Relaxed crystal structures

AlSbSe (Pm), relaxed in r2SCAN+rVV10:
{"group": "Pm", "cell": {"a": 6.287, "b": 3.911, "c": 7.42, "beta": 104.76}, "sites": [["Al", "1a", 0, 0, 0], ["Al", "1b", 0.4657, 0.5, 0.0205], ["Sb", "1a", 0.1828, 0, 0.3675], ["Sb", "1b", 0.5119, 0.5, 0.3842], ["Se", "1a", 0.6028, 0, 0.8831], ["Se", "1b", 0.0884, 0.5, 0.8299]]}

NaTlSe (F-43m), relaxed in r2SCAN+rVV10:
{"group": "F-43m", "cell": {"a": 7.218}, "sites": [["Se", "4a", 0, 0, 0], ["Na", "4c", 0.25, 0.25, 0.25], ["Tl", "4d", 0.75, 0.75, 0.75]]}

KTlSe (Pmn21), relaxed in r2SCAN+rVV10:
{"group": "Pmn2_1", "cell": {"a": 4.418, "b": 6.334, "c": 7.395}, "sites": [["Se", "2a", 0, 0.1285, 0], ["Tl", "2a", 0, 0.7645, 0.2508], ["K", "2a", 0, 0.6877, 0.776]]}

KInSe (Pmn21), relaxed in r2SCAN+rVV10:
{"group": "Pmn2_1", "cell": {"a": 4.12, "b": 6.812, "c": 7.174}, "sites": [["Se", "2a", 0, 0.0887, 0], ["In", "2a", 0, 0.7804, 0.2643], ["K", "2a", 0, 0.6752, 0.7733]]}

KTlSe (P3m1), relaxed in r2SCAN+rVV10:
{"group": "P3m1", "cell": {"a": 4.412, "c": 5.989}, "sites": [["K", "1a", 0, 0, 0], ["Tl", "1b", "1/3", "2/3", 0.4357], ["Se", "1c", "2/3", "1/3", 0.684]]}

NaTlSe (P3m1), relaxed in r2SCAN+rVV10:
{"group": "P3m1", "cell": {"a": 4.25, "c": 5.535}, "sites": [["Na", "1a", 0, 0, 0], ["Tl", "1b", "1/3", "2/3", 0.4479], ["Se", "1c", "2/3", "1/3", 0.7416]]}

KTlSe (R3m), relaxed in r2SCAN+rVV10:
{"group": "R3m", "cell": {"a": 4.412, "c": 18.049}, "sites": [["Se", "3a", 0, 0, 0], ["Tl", "3a", 0, 0, 0.2512], ["K", "3a", 0, 0, 0.7733]]}

LiTlSe (P3m1), relaxed in r2SCAN+rVV10:
{"group": "P3m1", "cell": {"a": 4.227, "c": 4.901}, "sites": [["Li", "1a", 0, 0, 0], ["Tl", "1b", "1/3", "2/3", 0.5087], ["Se", "1c", "2/3", "1/3", 0.9079]]}

RbTlSe (R3m), relaxed in r2SCAN+rVV10:
{"group": "R3m", "cell": {"a": 4.499, "c": 18.571}, "sites": [["Se", "3a", 0, 0, 0], ["Tl", "3a", 0, 0, 0.2564], ["Rb", "3a", 0, 0, 0.7785]]}

KTlSe (P21/m), relaxed in r2SCAN+rVV10:
{"group": "P2_1/m", "cell": {"a": 6.296, "b": 4.581, "c": 7.653, "beta": 113.9}, "sites": [["K", "2e", 0.211, 0.25, 0.4017], ["Tl", "2e", 0.2165, 0.25, 0.9248], ["Se", "2e", 0.645, 0.25, 0.27]]}

KTlSe (Pnma), relaxed in r2SCAN+rVV10:
{"group": "Pnma", "cell": {"a": 7.575, "b": 4.189, "c": 12.315}, "sites": [["K", "4c", 0.0289, 0.25, 0.2107], ["Tl", "4c", 0.2874, 0.25, 0.9557], ["Se", "4c", 0.1654, 0.25, 0.6216]]}

KTlSe (Pbcm), relaxed in r2SCAN+rVV10:
{"group": "Pbcm", "cell": {"a": 6.074, "b": 8.775, "c": 6.901}, "sites": [["K", "4d", 0.1521, 0.0804, 0.25], ["Tl", "4c", 0.651, 0.25, 0], ["Se", "4d", 0.3379, 0.4201, 0.25]]}
